Relaxed point defects in Zn2Ge3O8 (P4332)

Each is one defect in a periodic cell, named by the atoms that it adds and removes. Nearby atoms may have rearranged, and its site needn't be the most stable one. Unless it was free, the lattice is the bulk crystal's, which may come from another functional.

F in place of one O atom (FGe24O63Zn16, charge +1), loosely relaxed in r2SCAN:
104
Lattice="8.2166 8.2166 0 8.2166 0 -8.2166 0 8.2166 -8.2166" pbc="T T T"
Zn 8.233 8.231 -16.423
Zn 10.403 10.361 -14.563
Zn 14.384 14.356 -14.363
O 13.173 13.149 -13.452
Ge 7.129 9.231 -13.393
F 9.053 9.343 -13.332
Ge 13.384 11.329 -13.346
Ge 11.285 13.381 -13.32
O 7.119 7.37 -13.161
O 11.389 11.396 -13.243
Zn 12.276 16.403 -12.302
O 13.127 11.173 -11.467
O 11.157 13.167 -11.502
O 7.388 9.159 -11.449
O 11.06 9.393 -11.439
Ge 7.207 7.138 -11.34
Ge 11.314 11.291 -11.27
O 9.101 7.391 -11.201
O 9.332 11.13 -11.193
O 7.309 5.333 -11.145
O 5.335 7.335 -11.114
Ge 9.296 9.188 -11.104
Zn 10.306 6.148 -10.284
Zn 6.161 10.295 -10.262
Zn 14.355 10.284 -10.263
Zn 10.287 14.402 -10.289
O 7.35 3.284 -9.373
O 7.101 7.086 -9.371
O 11.115 11.394 -9.448
Ge 7.154 5.099 -9.255
Ge 5.113 7.197 -9.291
Ge 13.316 7.184 -9.283
O 9.139 9.447 -9.302
O 7.366 11.499 -9.344
Ge 9.231 3.052 -9.236
O 5.337 5.311 -9.162
Ge 9.241 11.29 -9.166
Ge 7.159 13.324 -9.24
O 9.131 5.028 -9.143
O 3.295 7.083 -9.091
O 11.495 7.079 -9.076
O 13.451 9.07 -9.055
O 9.14 13.248 -9.131
O 5.276 9.078 -9.05
Zn 4.132 12.317 -8.243
Zn 12.346 12.313 -8.246
Zn 8.2 8.195 -8.138
O 9.304 3.248 -7.407
O 7.382 5.253 -7.372
O 9.353 11.485 -7.359
O 7.391 13.472 -7.353
O 1.24 7.029 -7.301
O 9.445 7.01 -7.286
O 5.045 7.295 -7.312
O 13.239 7.295 -7.297
Ge 9.198 5.137 -7.16
Ge 3.064 7.205 -7.204
Ge 11.262 7.216 -7.19
Ge 5.153 9.274 -7.227
Ge 13.33 9.276 -7.245
O 2.98 5.241 -7.087
O 11.181 5.228 -7.082
O 3.272 9.022 -7.104
O 11.458 9.038 -7.084
Ge 9.209 13.369 -7.141
O 7.01 0.91 -6.989
O 5.024 2.876 -7.025
O 7.022 9.155 -6.974
O 4.998 11.093 -7.015
Zn 10.252 10.248 -6.172
Zn 6.182 6.147 -6.145
O 1.204 5.047 -5.324
O 9.401 5.005 -5.342
O 3.202 6.986 -5.316
O 11.398 6.98 -5.306
O 5.22 1.124 -5.24
O 4.978 4.931 -5.247
Ge 7.22 9.246 -5.152
O 5.239 9.351 -5.243
Ge 5.163 3.118 -5.143
Ge 3.09 5.168 -5.101
O 7.002 2.882 -5.034
O 3.195 3.186 -5.028
O 9.041 9.352 -4.961
O 6.982 11.13 -5.016
O 7.079 7.359 -4.936
Zn 8.199 4.12 -4.116
Zn 4.101 8.187 -4.099
Zn 8.212 12.33 -4.135
O 4.947 2.959 -3.258
O 2.992 4.959 -3.282
O 2.88 1.193 -3.181
O 7.293 9.132 -3.185
Ge 7.189 7.151 -3.118
Ge 9.275 9.205 -3.08
O 1.141 2.974 -2.98
Ge 3.124 3.075 -3.045
O 9.074 7.386 -2.975
O 7.303 5.329 -2.91
O 5.303 7.29 -2.884
O 0.914 1.23 -1.198
O 2.908 3.19 -1.224
O 7.081 7.08 -1.138
O 5.34 5.303 -0.92
